Relaxed surfaces of MnO4Ge (P42/m)

Miller indices refer to the conventional cell with roughly a = 9.7 Å, c = 2.9 Å. A slab's termination, or an adsorbate's site, needn't be the most stable one. Unless it was free, the lattice is the bulk crystal's, which may come from another functional.

A (110) slab (8 Ge, 8 Mn and 32 O atoms), relaxed in r2SCAN:
48
Lattice="2.8582 0 0 0 13.7578 0 0 0 27.3618" pbc="T T F"
O 1.429 6.071 7.064
O 0 12.878 7.184
Ge 0 6.593 8.027
Mn 1.429 13.51 8.093
O 0 0.833 8.797
O 1.429 7.727 8.762
O 1.429 3.063 9.283
O 0 9.97 9.274
O 0 5.42 9.434
O 1.429 12.314 9.439
Mn 0 2.122 10.098
Ge 1.429 9.025 10.071
Ge 1.429 4.616 10.414
Mn 0 11.527 10.394
O 1.429 1.33 11.036
O 0 8.238 11.039
O 0 3.729 11.235
O 1.429 10.616 11.212
O 1.429 6.013 11.657
O 0 12.887 11.664
Mn 1.429 0.095 12.424
Ge 0 6.989 12.431
O 0 0.953 13.319
O 1.429 7.842 13.317
O 0 5.926 14.043
O 1.429 12.795 14.045
Mn 1.429 6.784 14.938
Ge 0 13.647 14.931
O 1.429 0.866 15.705
O 0 7.75 15.698
O 0 3.15 16.127
O 1.429 10.021 16.15
O 1.429 5.549 16.326
O 0 12.398 16.322
Ge 1.429 2.263 16.948
Mn 0 9.11 16.968
Mn 0 4.757 17.264
Ge 1.429 11.612 17.291
O 0 1.459 17.928
O 1.429 8.323 17.923
O 1.429 3.815 18.079
O 0 10.667 18.088
O 0 6.046 18.564
O 1.429 12.909 18.6
Ge 0 0.286 19.334
Mn 1.429 7.126 19.269
O 0 7.759 20.178
O 1.429 0.808 20.298

A (121) slab (20 Ge, 20 Mn and 80 O atoms), relaxed in r2SCAN:
120
Lattice="10.1394 0 0 1.6114 11.1678 0 0 0 25.8607" pbc="T T F"
O 5.113 7.544 7.149
O 9.479 10.82 7.135
O 3.615 5.208 7.157
O 7.398 9.016 7.242
O 9.414 1.987 7.252
O 1.591 3.416 7.365
O 8.257 4.463 7.64
O 4.06 9.982 7.688
Mn 9.962 3.607 7.757
Ge 5.683 9.116 7.786
Mn 9.203 0.411 8.062
Ge 4.855 6.076 8.095
Mn 3.06 3.849 8.239
Ge 8.835 9.481 8.19
O 10.344 5.447 8.353
O 6.057 11.029 8.396
Mn 2.628 0.311 8.657
Ge 8.434 5.888 8.653
O 0.8 0.691 8.964
O 6.644 6.293 8.978
O 8.973 7.707 9.017
O 3.127 2.12 9.133
O 4.747 4.36 9.115
O 10.559 9.882 9.054
O 10.173 3.295 9.53
O 8.551 1.125 9.605
O 5.921 8.862 9.617
O 2.398 4.698 9.689
O 4.259 6.752 9.696
O 8.237 10.289 9.732
Mn 10.739 5.02 10.087
Ge 6.467 10.602 10.142
Mn 10.205 1.632 10.42
O 8.907 5.581 10.405
O 4.619 11.161 10.41
Ge 5.917 7.22 10.492
Mn 4.002 5.082 10.639
Ge 9.886 10.643 10.603
O 5.223 1.184 10.715
O 11.109 6.768 10.677
Ge 9.298 7.349 10.937
Mn 3.412 1.79 10.953
O 1.616 2.089 11.366
O 7.512 7.651 11.403
O 9.851 0.042 11.452
O 5.59 5.627 11.498
O 9.814 9.049 11.533
O 3.943 3.469 11.551
O 0.905 4.625 11.914
O 9.397 2.445 11.951
O 5.143 8.023 12.025
O 6.745 10.212 11.964
O 7.474 0.44 12.051
O 3.217 6.013 12.098
Ge 5.677 0.788 12.492
Mn 1.427 6.341 12.481
O 9.737 6.915 12.743
O 3.849 1.345 12.773
Mn 0.848 3.007 12.821
Ge 6.715 8.576 12.884
Ge 9.065 0.852 12.977
Mn 4.792 6.42 13.04
O 6.043 2.512 13.118
O 1.79 8.082 13.087
Mn 4.213 3.087 13.38
Ge 10.102 8.64 13.369
O 0.497 1.404 13.835
O 2.423 3.415 13.763
O 8.305 8.987 13.809
O 4.735 4.802 13.947
O 6.382 6.982 13.909
O 10.646 10.383 13.897
O 5.965 0.378 14.327
O 1.697 5.958 14.31
O 10.189 3.8 14.362
O 5.928 9.386 14.409
O 8.267 1.776 14.458
O 4.024 7.339 14.494
Ge 6.481 2.078 14.924
Mn 2.228 7.637 14.908
O 10.556 8.243 15.146
O 4.67 2.659 15.184
Mn 1.638 4.345 15.221
Ge 7.504 9.952 15.258
Ge 9.863 2.207 15.368
Mn 5.574 7.796 15.441
O 6.872 3.846 15.456
O 2.633 9.434 15.451
Ge 10.924 9.994 15.719
Mn 5.04 4.408 15.773
O 9.154 10.306 16.129
O 9.859 0.565 16.244
O 1.381 2.676 16.165
O 3.242 4.73 16.172
O 5.607 6.133 16.33
O 7.229 8.302 16.256
O 0.893 5.068 16.746
O 2.513 7.308 16.727
O 6.807 1.72 16.844
O 6.831 10.713 16.806
O 9.135 3.135 16.883
O 4.84 8.737 16.896
Ge 7.345 3.54 17.208
Mn 3.012 9.116 17.204
O 5.436 3.98 17.507
O 11.334 9.566 17.465
Mn 2.58 5.578 17.622
Ge 8.555 11.114 17.671
Ge 0.785 3.352 17.766
Mn 6.576 9.016 17.798
Ge 10.096 0.312 18.074
Mn 5.817 5.82 18.103
O 7.522 4.964 18.221
O 3.192 10.613 18.173
O 4.048 6.012 18.495
O 8.381 0.411 18.619
O 6.365 7.441 18.609
O 0.527 1.883 18.712
O 2.025 4.219 18.703
O 7.912 9.775 18.726

A (100) slab (8 Ge, 8 Mn and 32 O atoms, net moment 0.6 μB), relaxed in r2SCAN:
48
Lattice="2.8582 0 0 0 9.7282 0 0 0 32.9104" pbc="T T F"
O 0 8.049 7.067
O 1.429 0.371 8.082
Mn 1.429 8.158 8.172
O 1.429 2.773 8.299
Mn 0 1.517 8.372
O 1.429 6.291 8.687
O 0 8.201 9.516
Ge 0 6.387 9.909
O 0 4.449 10.021
O 0 1.961 10.174
Ge 1.429 3.269 10.168
O 1.429 6.434 11.169
O 1.429 3.29 12.022
Ge 1.429 6.525 13.024
O 0 7.753 13.084
O 0 5.281 13.173
Ge 0 3.422 13.271
O 0 1.524 13.601
O 1.429 3.371 14.493
Mn 1.429 1.461 14.842
O 1.429 6.871 14.931
O 1.429 9.33 14.879
Mn 0 8.107 14.984
O 0 1.566 16.06
O 0 8.162 16.85
Mn 0 1.621 17.927
O 1.429 0.399 18.031
O 1.429 2.857 17.98
Mn 1.429 8.267 18.069
O 1.429 6.357 18.418
O 0 8.204 19.309
Ge 0 6.306 19.639
O 0 4.447 19.738
O 0 1.976 19.827
Ge 1.429 3.203 19.886
O 1.429 6.438 20.889
O 1.429 3.294 21.741
Ge 1.429 6.46 22.743
O 0 7.767 22.736
O 0 5.279 22.889
Ge 0 3.341 23.002
O 0 1.527 23.395
O 1.429 3.437 24.223
Mn 0 8.211 24.539
O 1.429 6.955 24.611
Mn 1.429 1.57 24.738
O 1.429 9.357 24.828
O 0 1.679 25.844

A (131) slab (20 Ge, 20 Mn and 80 O atoms), relaxed in r2SCAN:
120
Lattice="10.1394 0 0 2.4171 12.7405 0 0 0 25.7655" pbc="T T F"
O 9.859 10.504 7.341
O 7.284 9.309 7.426
O 5.059 7.856 7.727
O 4.054 10.399 7.702
Ge 5.589 9.531 8.026
O 3.576 5.607 8.156
Mn 11.135 11.462 8.215
O 6.112 11.503 8.287
Ge 8.664 9.749 8.385
Mn 4.333 12.064 8.466
O 2.334 1.076 8.625
O 2.483 12.485 8.569
O 1.555 3.938 8.699
O 9.444 2.453 8.834
O 8.219 4.918 8.811
Ge 4.816 6.612 8.943
O 7.858 0.039 9.094
Mn 9.945 4.148 9.069
O 10.293 6.065 9.326
Mn 3.028 4.488 9.469
O 8.938 8.347 9.524
Ge 8.39 6.491 9.56
O 10.947 10.405 9.561
O 8.334 10.984 9.693
O 6.621 6.987 9.765
Mn 9.422 1.016 9.866
O 5.961 9.614 9.869
Ge 6.514 11.428 10.072
O 4.719 5.146 10.244
O 4.457 0.513 10.273
O 4.66 12.012 10.254
Mn 2.609 1.171 10.391
O 4.233 7.602 10.379
O 3.146 2.956 10.64
Ge 9.934 11.546 10.611
O 2.372 5.588 10.749
O 0.817 1.552 10.789
O 10.162 4.173 10.867
Mn 10.726 5.969 11.109
Ge 5.892 8.193 11.067
O 8.601 2.022 11.285
O 8.873 6.556 11.332
O 11.478 12.327 11.285
O 11.06 7.796 11.382
Mn 3.973 6.131 11.628
Ge 9.267 8.374 11.589
O 6.687 0.079 11.722
O 9.739 10.176 11.826
O 7.486 8.772 11.905
O 6.803 11.391 11.922
Mn 10.194 2.707 12.046
Ge 4.888 0.496 12.081
O 3.094 1.095 12.293
O 5.272 2.323 12.345
O 5.565 6.828 12.358
O 5.124 9.282 12.413
Mn 3.428 2.914 12.496
Ge 8.288 0.642 12.59
O 3.929 4.713 12.794
O 1.636 3.312 12.856
O 3.198 7.313 12.909
O 11.044 5.911 12.972
Ge 6.686 9.982 13.176
Mn 11.546 7.711 13.269
O 9.85 1.342 13.353
O 9.408 3.797 13.407
O 9.701 8.301 13.42
O 11.879 9.529 13.473
Mn 4.78 7.918 13.719
Ge 10.086 10.129 13.684
O 10.587 11.974 13.844
O 5.235 0.448 13.94
O 7.487 1.853 13.861
O 8.287 10.546 14.044
Mn 0.862 4.493 14.137
Ge 5.707 2.25 14.176
O 3.914 2.829 14.384
O 6.1 4.068 14.434
O 6.373 8.603 14.481
O 5.913 11.038 14.48
Ge 9.082 2.432 14.698
Mn 4.248 4.655 14.657
O 4.812 6.452 14.899
O 2.462 5.037 15.016
O 4.018 9.073 14.976
O 1.688 7.669 15.125
Ge 7.457 11.819 15.155
O 0.601 3.023 15.387
Mn 2.225 9.453 15.374
O 10.254 5.478 15.522
O 10.517 10.112 15.493
O 2.592 11.353 15.511
Ge 10.876 11.937 15.693
O 9.013 1.011 15.897
Mn 5.552 9.609 15.9
O 8.353 3.638 16.001
O 9.057 12.381 16.073
O 4.026 0.22 16.204
O 6.036 2.278 16.241
Ge 6.583 4.134 16.206
Mn 1.806 6.136 16.296
O 4.681 4.56 16.44
Mn 5.029 6.476 16.697
O 7.115 10.586 16.671
Ge 10.158 4.013 16.823
O 5.529 8.172 16.931
O 6.755 5.707 16.954
O 3.279 6.686 17.066
O 2.5 9.549 17.14
O 4.768 10.88 17.196
Mn 2.918 11.301 17.3
Ge 6.31 0.876 17.38
O 11.278 11.862 17.478
O 1.258 5.017 17.609
Mn 6.255 11.903 17.55
Ge 9.385 1.094 17.74
O 9.914 2.769 18.039
O 0.78 0.226 18.063
O 7.689 1.315 18.339
O 5.115 0.121 18.425

A (210) slab (12 Ge, 12 Mn and 48 O atoms, net moment 1.4 μB), relaxed in r2SCAN:
72
Lattice="2.8582 0 0 0 21.753 0 0 0 29.4721" pbc="T T F"
O 1.429 19.784 7.166
Ge 0 19.982 8.244
O 1.429 16.143 8.429
Mn 0 15.022 9.023
O 1.429 13.852 9.218
O 0 18.392 9.179
O 0 11.557 9.254
O 1.429 20.805 9.308
O 0 4.575 9.396
Ge 1.429 17.375 9.904
Mn 1.429 12.17 10.189
O 0 1.06 10.447
Mn 1.429 4.865 10.467
O 0 16.275 10.492
Ge 1.429 21.684 10.941
O 1.429 3.263 11.309
O 0 12.838 11.327
O 0 5.636 11.493
O 1.429 10.784 11.498
O 1.429 18.345 11.481
O 0 20.64 11.627
Mn 0 2.23 11.982
O 1.429 1.11 12.491
O 1.429 7.614 12.65
Ge 0 11.42 12.574
Ge 0 19.017 12.552
Mn 0 6.482 13.135
O 0 3.137 13.602
O 0 9.817 13.564
O 1.429 12.115 13.604
O 0 17.467 13.69
O 1.429 19.521 13.657
O 1.429 5.418 13.774
Ge 1.429 8.764 14.219
Mn 1.429 3.795 14.64
O 0 7.63 14.702
O 0 14.123 14.77
Mn 1.429 17.958 14.832
Ge 1.429 12.989 15.253
O 1.429 16.335 15.698
O 1.429 2.232 15.816
O 0 4.286 15.782
O 1.429 9.638 15.868
O 0 11.936 15.908
O 0 18.616 15.87
Mn 0 15.271 16.337
O 1.429 14.139 16.822
Ge 0 2.736 16.92
Ge 0 10.333 16.898
O 1.429 20.643 16.981
Mn 0 19.523 17.49
O 0 1.113 17.845
O 1.429 3.408 17.992
O 1.429 10.969 17.974
O 0 16.117 17.979
O 0 8.915 18.145
O 1.429 18.49 18.163
Ge 1.429 0.069 18.531
O 0 5.478 18.981
Mn 1.429 16.888 19.005
O 0 20.693 19.025
Mn 1.429 9.583 19.283
Ge 1.429 4.378 19.568
O 0 17.178 20.076
O 1.429 0.948 20.164
O 0 10.196 20.218
O 0 3.361 20.293
O 1.429 7.901 20.254
Mn 0 6.731 20.449
O 1.429 5.61 21.043
Ge 0 1.771 21.228
O 1.429 1.969 22.306

A (320) slab (16 Ge, 16 Mn and 64 O atoms, net moment 1.5 μB), relaxed in r2SCAN:
96
Lattice="2.8582 0 0 0 35.0756 0 0 0 28.8329" pbc="T T F"
O 1.429 33.441 7.188
Ge 0 33.78 8.229
O 0 5.161 8.505
O 1.429 30.002 8.937
O 1.429 34.745 9.169
O 0 32.335 9.372
Mn 1.429 5.591 9.527
O 1.429 11.947 9.685
Mn 0 28.971 9.678
O 0 1.817 10.022
O 1.429 27.839 10.034
Ge 1.429 31.422 10.228
O 0 6.499 10.439
O 0 25.573 10.381
O 1.429 4.119 10.577
Ge 1.429 0.763 10.664
Ge 0 12.309 10.723
O 0 30.423 10.965
Mn 1.429 26.309 11.221
O 1.429 8.614 11.325
O 0 18.826 11.257
Mn 0 3.183 11.382
O 0 34.903 11.49
O 1.429 13.304 11.63
O 1.429 32.61 11.655
O 0 10.903 11.907
O 1.429 2.145 12.039
Mn 0 7.549 11.951
Mn 1.429 19.192 12.3
O 0 27.119 12.267
O 0 15.411 12.597
Ge 0 33.417 12.622
O 1.429 6.586 12.727
Ge 1.429 9.95 12.735
O 1.429 25.105 12.707
O 0 4.302 12.866
Ge 1.429 14.321 13.176
O 1.429 17.687 13.277
O 0 20.056 13.258
O 0 8.904 13.359
Ge 0 25.873 13.681
O 1.429 34.067 13.651
Mn 1.429 5.092 13.808
O 0 13.347 13.951
Mn 0 16.701 14.041
O 0 32.037 13.964
O 1.429 11.069 14.212
O 1.429 22.142 14.199
O 1.429 15.632 14.633
O 1.429 26.705 14.621
Mn 0 21.073 14.792
O 0 5.736 14.869
O 0 24.427 14.882
Mn 1.429 32.682 15.025
O 1.429 3.706 15.181
Ge 0 11.901 15.152
O 0 28.87 15.474
O 0 17.718 15.575
O 1.429 20.087 15.556
Ge 1.429 23.453 15.656
O 0 33.471 15.967
O 1.429 12.669 16.126
Ge 1.429 27.824 16.098
O 1.429 31.188 16.106
Ge 0 4.357 16.211
O 0 22.363 16.236
Mn 1.429 18.582 16.532
O 0 10.655 16.566
O 1.429 0.553 16.794
O 0 26.871 16.926
Mn 0 30.225 16.882
O 1.429 5.164 17.178
O 1.429 24.47 17.203
O 0 2.871 17.342
O 1.429 29.16 17.508
Mn 0 34.591 17.45
Mn 1.429 11.465 17.612
O 0 18.948 17.576
O 0 7.351 17.868
Ge 0 25.465 18.11
Ge 1.429 1.935 18.169
O 1.429 33.655 18.256
O 0 31.274 18.394
O 0 12.201 18.452
Ge 1.429 6.352 18.605
O 0 0.881 18.811
O 1.429 9.935 18.799
O 1.429 25.827 19.148
Mn 0 8.802 19.155
Mn 1.429 32.183 19.306
O 0 5.439 19.46
O 1.429 3.029 19.664
O 1.429 7.771 19.895
O 0 32.613 20.328
Ge 0 3.994 20.604
O 1.429 4.333 21.645

A (301) slab (20 Ge, 20 Mn and 80 O atoms, net moment 4 μB), relaxed in r2SCAN:
120
Lattice="9.7282 0 0 0 12.9677 0 0 0 25.5319" pbc="T T F"
O 1.873 0.143 6.707
O 3.115 10.79 7.008
O 9.495 1.685 7.438
O 2.698 8.026 7.438
O 5.219 12.367 7.359
O 7.014 1.427 7.455
Mn 1.45 1.625 7.545
Ge 3.444 12.486 7.471
O 1.732 3.35 7.661
O 3.462 1.399 7.803
Ge 3.12 9.518 8.189
Ge 6.239 0.257 8.512
Mn 8.175 2.367 8.482
Mn 2.076 6.825 8.706
O 6.585 8.277 8.956
O 8.151 6.08 9.325
O 3.227 12.457 9.344
O 1.479 1.583 9.357
O 6.917 3.488 9.383
O 9.347 3.593 9.362
O 4.485 10.037 9.385
Mn 1.481 3.51 9.509
O 0.434 7.869 9.535
O 1.985 10.094 9.49
Ge 3.411 1.364 9.62
Mn 8.297 7.82 9.596
Ge 6.347 9.881 9.638
O 5.271 1.27 9.691
O 6.497 11.796 9.689
O 7.792 1.161 9.75
O 3.368 3.226 9.827
O 1.623 5.339 9.761
O 8.279 9.775 9.828
O 2.978 7.725 9.93
Mn 8.107 4.632 10.38
Ge 3.225 11.042 10.562
Ge 6.553 2.172 10.743
Mn 1.626 8.623 10.739
O 1.489 3.525 11.432
O 8.144 7.89 11.395
O 3.254 1.384 11.477
O 6.363 10.005 11.459
O 9.313 5.442 11.61
O 6.848 5.493 11.574
O 5.271 3.206 11.71
O 7.756 3.177 11.725
Ge 3.389 3.274 11.689
Mn 1.445 5.386 11.666
Mn 8.33 9.764 11.684
O 4.479 11.921 11.653
Ge 6.348 11.867 11.703
O 1.993 11.966 11.66
O 2.885 9.649 11.796
O 0.422 9.708 11.757
O 3.349 5.137 11.941
O 6.459 0.759 11.969
O 1.514 7.247 11.977
O 8.235 11.625 11.95
Mn 8.093 6.45 12.62
Ge 3.203 12.938 12.716
Ge 6.525 4.071 12.815
Mn 1.635 10.56 12.912
O 3.27 3.283 13.563
O 1.493 5.384 13.582
O 8.215 9.762 13.555
O 6.38 11.873 13.591
O 6.844 7.36 13.736
O 4.457 0.836 13.822
Ge 6.339 0.768 13.842
O 1.972 0.864 13.807
Ge 3.38 5.142 13.829
Mn 1.399 7.246 13.848
O 9.306 7.301 13.775
O 7.735 5.043 13.871
O 5.249 5.088 13.879
O 0.415 11.567 13.922
Mn 8.284 11.624 13.866
O 2.88 11.516 13.958
O 8.239 0.516 14.1
O 6.474 2.657 14.055
O 3.365 7.004 14.073
O 1.584 9.119 14.136
Ge 3.175 1.869 14.789
Mn 8.102 8.386 14.792
Ge 6.503 5.967 14.97
Mn 1.621 12.377 15.152
O 6.75 9.285 15.602
O 6.36 0.816 15.705
O 1.449 7.234 15.704
O 4.457 2.772 15.841
O 1.936 2.881 15.782
O 3.231 5.213 15.842
O 8.105 11.67 15.771
Ge 6.318 2.677 15.912
Ge 3.381 7.129 15.894
Mn 1.431 9.189 15.936
Mn 8.247 0.531 16.023
O 7.744 6.915 16.042
O 9.294 9.14 15.997
O 2.811 0.554 16.149
O 5.244 6.972 16.147
O 0.381 0.449 16.17
O 8.249 2.459 16.175
O 6.501 4.552 16.188
O 1.577 10.929 16.207
O 3.144 8.733 16.576
Mn 7.652 10.184 16.826
Ge 3.489 3.785 17.02
Mn 1.553 1.674 17.05
Ge 6.608 7.491 17.342
O 6.266 2.642 17.729
O 7.997 0.692 17.871
Mn 8.278 2.416 17.986
O 0.233 2.356 18.094
O 2.714 2.615 18.077
Ge 6.284 4.523 18.061
O 7.03 8.983 18.094
O 4.509 4.642 18.173
O 6.613 6.219 18.524
O 7.855 3.898 18.825

A (131) slab (20 Ge, 20 Mn and 80 O atoms), relaxed in r2SCAN:
120
Lattice="10.1394 0 0 2.4171 12.7405 0 0 0 25.7448" pbc="T T F"
O 4.837 7.139 7.143
O 2.556 5.585 7.643
O 9.202 6.668 7.717
O 10.324 4.191 7.788
Mn 10.884 5.861 7.992
O 8.704 1.937 8.112
O 11.296 7.755 8.219
Ge 5.999 7.881 8.194
Ge 9.414 8.282 8.416
O 7.54 8.713 8.436
O 6.572 0.273 8.537
Mn 3.959 6.095 8.519
O 9.78 10.041 8.488
O 6.718 11.486 8.736
O 3.247 1.21 8.859
Mn 10.034 2.833 8.914
Ge 4.879 0.389 9.095
O 5.208 9.195 9.205
Ge 8.028 0.837 9.389
O 5.231 2.401 9.372
O 5.696 6.64 9.457
Mn 3.417 2.831 9.571
O 3.904 4.686 9.726
O 3.308 7.299 9.687
O 1.603 3.255 9.788
O 11.083 5.889 9.789
Ge 6.682 10.141 9.876
Mn 1.468 7.699 10.02
O 9.756 1.394 10.191
O 9.793 8.229 10.232
O 1.827 9.528 10.207
O 9.362 3.853 10.274
Ge 10.096 10.184 10.266
O 10.623 12.017 10.488
Mn 4.861 7.855 10.643
O 7.432 1.923 10.767
O 8.304 10.547 10.777
O 5.135 0.459 10.938
Mn 0.874 4.472 11.012
Ge 5.671 2.282 11.152
O 6.43 8.619 11.276
O 5.94 11.059 11.342
O 3.811 2.844 11.355
O 6.009 4.101 11.466
Ge 9.065 2.42 11.568
Mn 4.208 4.707 11.592
O 4.053 9.104 11.743
O 2.41 5.081 11.892
O 4.726 6.484 11.853
O 1.75 7.688 11.894
Mn 2.241 9.49 12.03
O 10.563 10.139 12.13
Ge 7.552 11.719 12.085
O 10.629 3.126 12.311
O 2.619 11.328 12.291
O 10.189 5.574 12.353
Ge 10.927 11.938 12.424
Mn 5.628 9.661 12.625
O 9.016 0.989 12.735
O 8.252 3.616 12.856
O 9.139 12.32 12.889
O 5.957 2.207 13.01
Mn 1.623 6.276 13.12
Ge 6.464 3.999 13.32
O 4.345 0.071 13.433
O 7.202 10.363 13.392
O 4.632 4.609 13.453
O 6.828 5.798 13.615
Ge 9.839 4.218 13.66
Mn 5.011 6.447 13.715
O 5.501 8.249 13.851
O 2.525 9.453 13.891
O 4.841 10.856 13.853
O 3.199 6.833 14.002
Ge 5.909 0.777 14.176
Mn 3.043 11.23 14.153
O 11.382 11.836 14.279
O 1.023 0.352 14.39
O 1.311 4.878 14.403
O 10.961 7.318 14.469
Ge 9.303 0.915 14.593
Mn 6.378 11.465 14.733
O 9.838 2.737 14.807
O 7.542 1.274 14.977
O 9.087 5.39 14.968
Mn 2.39 8.082 15.102
O 6.768 3.92 15.257
Ge 7.295 5.753 15.479
O 5.424 6.409 15.537
O 7.598 7.708 15.513
O 8.029 12.084 15.471
O 5.217 1.802 15.554
Mn 5.783 8.238 15.724
Ge 10.709 5.796 15.868
O 6.308 10.048 15.956
O 3.347 11.25 16.019
O 5.648 12.682 15.957
O 3.943 8.638 16.058
Mn 1.417 0.365 16.174
O 11.695 9.296 16.287
O 9.743 0.795 16.373
Ge 6.946 2.36 16.356
O 2.044 6.742 16.54
Ge 10.095 2.807 16.65
Mn 4.94 0.363 16.831
O 1.587 1.986 16.886
O 10.673 4.451 17.008
O 8.402 2.923 17.207
Mn 3.292 9.842 17.226
O 7.611 5.895 17.256
O 9.851 7.224 17.309
Ge 7.977 7.655 17.329
O 6.095 8.182 17.525
O 6.27 1.259 17.632
Ge 11.392 8.056 17.551
Mn 6.507 10.076 17.753
O 8.189 9.269 18.028
O 7.067 11.746 17.957
O 4.696 10.352 18.102
O 2.414 8.798 18.602

A (120) slab (12 Ge, 12 Mn and 48 O atoms, net moment 1.3 μB), relaxed in r2SCAN:
72
Lattice="2.8582 0 0 0 21.753 0 0 0 28.2595" pbc="T T F"
O 0 13.56 7.003
O 0 20.12 7.078
Ge 1.429 14.355 7.765
O 1.429 17.855 7.759
Mn 1.429 19.721 8.121
O 0 15.634 8.154
Ge 0 17.342 8.893
O 1.429 21.505 8.896
O 1.429 7.017 9.306
O 0 19.182 9.329
O 1.429 13.624 9.455
Mn 0 0.624 9.695
Mn 0 7.881 10.002
O 0 11.361 10.114
O 1.429 16.912 10.082
O 1.429 1.777 10.228
O 1.429 9.104 10.387
Ge 0 13.214 10.641
Mn 1.429 10.756 11.198
O 0 14.95 11.334
O 0 0.202 11.567
O 0 7.089 11.629
O 1.429 12.646 11.721
Ge 1.429 16.124 11.756
Ge 1.429 1.343 12.095
O 1.429 4.803 12.226
O 0 10.305 12.344
O 0 17.181 12.394
O 0 2.506 12.503
Mn 1.429 6.673 12.784
Ge 0 4.211 13.289
O 1.429 8.346 13.548
O 1.429 15.548 13.625
O 1.429 0.61 13.811
O 0 6.056 13.856
Mn 0 9.497 14.021
Mn 0 16.607 14.239
O 1.429 3.741 14.449
O 0 20.047 14.404
O 1.429 10.556 14.635
O 1.429 17.758 14.712
Ge 0 0.14 14.97
Mn 1.429 19.431 15.475
O 0 1.845 15.757
O 0 8.923 15.865
O 0 15.798 15.915
O 1.429 21.3 16.033
Ge 1.429 3.008 16.165
Ge 1.429 9.98 16.503
O 1.429 13.458 16.539
O 0 19.015 16.631
O 0 4.149 16.692
O 0 11.153 16.926
Mn 1.429 15.347 17.062
Ge 0 12.89 17.618
O 1.429 17 17.873
O 1.429 2.574 18.031
O 0 14.742 18.146
O 1.429 9.192 18.177
Mn 0 18.223 18.257
Mn 0 3.726 18.565
O 1.429 12.48 18.805
O 0 6.922 18.931
O 1.429 19.086 18.953
O 1.429 4.598 19.363
Ge 0 8.762 19.366
Mn 1.429 6.382 20.138
O 0 10.47 20.105
O 1.429 8.248 20.5
Ge 1.429 11.749 20.494
O 0 5.983 21.182
O 0 12.544 21.257

A (230) slab (16 Ge, 16 Mn and 64 O atoms, net moment 1.4 μB), relaxed in r2SCAN:
96
Lattice="2.8582 0 0 0 35.0756 0 0 0 28.0808" pbc="T T F"
O 0 27.121 7.064
Ge 1.429 27.803 7.928
O 0 33.616 8.068
O 1.429 20.331 8.404
O 1.429 31.276 8.415
O 0 29.02 8.485
Mn 1.429 33.067 9.042
Mn 0 21.09 9.213
O 1.429 26.853 9.503
Ge 0 30.6 9.465
O 0 13.47 9.56
O 1.429 22.25 9.762
O 0 24.521 9.825
O 1.429 34.719 10.071
O 0 32.362 10.158
Ge 1.429 14.18 10.397
Ge 0 26.275 10.619
O 1.429 30.007 10.578
O 0 20.086 10.715
Mn 1.429 23.763 10.807
O 0 15.425 10.904
Mn 0 0.39 10.988
O 1.429 17.74 10.961
O 1.429 6.584 11.263
O 1.429 25.557 11.603
O 0 27.895 11.552
O 1.429 1.455 11.677
Mn 1.429 19.497 11.796
Ge 0 16.981 11.915
O 0 23.148 11.875
Mn 0 7.402 12.006
O 1.429 13.27 12.002
Ge 1.429 28.999 12.134
O 1.429 8.627 12.437
O 0 10.918 12.375
O 0 18.728 12.759
O 1.429 21.042 12.802
O 0 34.784 12.78
O 0 29.963 12.903
O 1.429 16.367 13.018
Ge 0 12.705 13.128
Mn 1.429 10.194 13.375
Mn 0 22.117 13.424
Ge 1.429 0.759 13.467
O 0 6.54 13.593
O 1.429 28.179 13.904
O 0 1.868 14.02
O 1.429 4.182 13.961
O 1.429 12.006 14.12
O 0 14.32 14.061
O 1.429 23.085 14.177
O 0 9.649 14.488
Ge 1.429 15.43 14.614
Mn 1.429 5.994 14.706
Mn 0 29.147 14.656
Ge 0 3.484 14.952
O 1.429 34.897 15.063
O 0 21.302 15.178
O 0 16.48 15.3
O 1.429 30.222 15.279
O 0 32.536 15.322
O 1.429 7.562 15.644
O 0 5.271 15.706
Ge 1.429 22.266 15.947
O 1.429 2.919 16.079
Mn 0 8.787 16.074
O 0 28.116 16.206
Ge 0 34.284 16.166
Mn 1.429 31.767 16.285
O 1.429 14.734 16.404
O 0 23.37 16.529
O 1.429 25.707 16.478
O 1.429 9.605 16.818
Mn 0 15.799 17.093
O 1.429 33.524 17.119
O 0 0.764 17.177
Mn 1.429 27.502 17.274
O 0 31.178 17.366
O 1.429 21.257 17.503
Ge 0 24.989 17.462
Ge 1.429 2.009 17.684
O 0 18.903 17.923
O 1.429 16.545 18.01
O 0 26.744 18.256
O 1.429 29.015 18.319
O 0 2.718 18.521
Ge 0 20.665 18.616
O 1.429 24.411 18.578
Mn 0 30.174 18.868
Mn 1.429 18.198 19.039
O 0 22.245 19.596
O 1.429 19.989 19.666
O 1.429 30.933 19.676
O 0 17.649 20.013
Ge 1.429 23.461 20.153
O 0 24.143 21.017
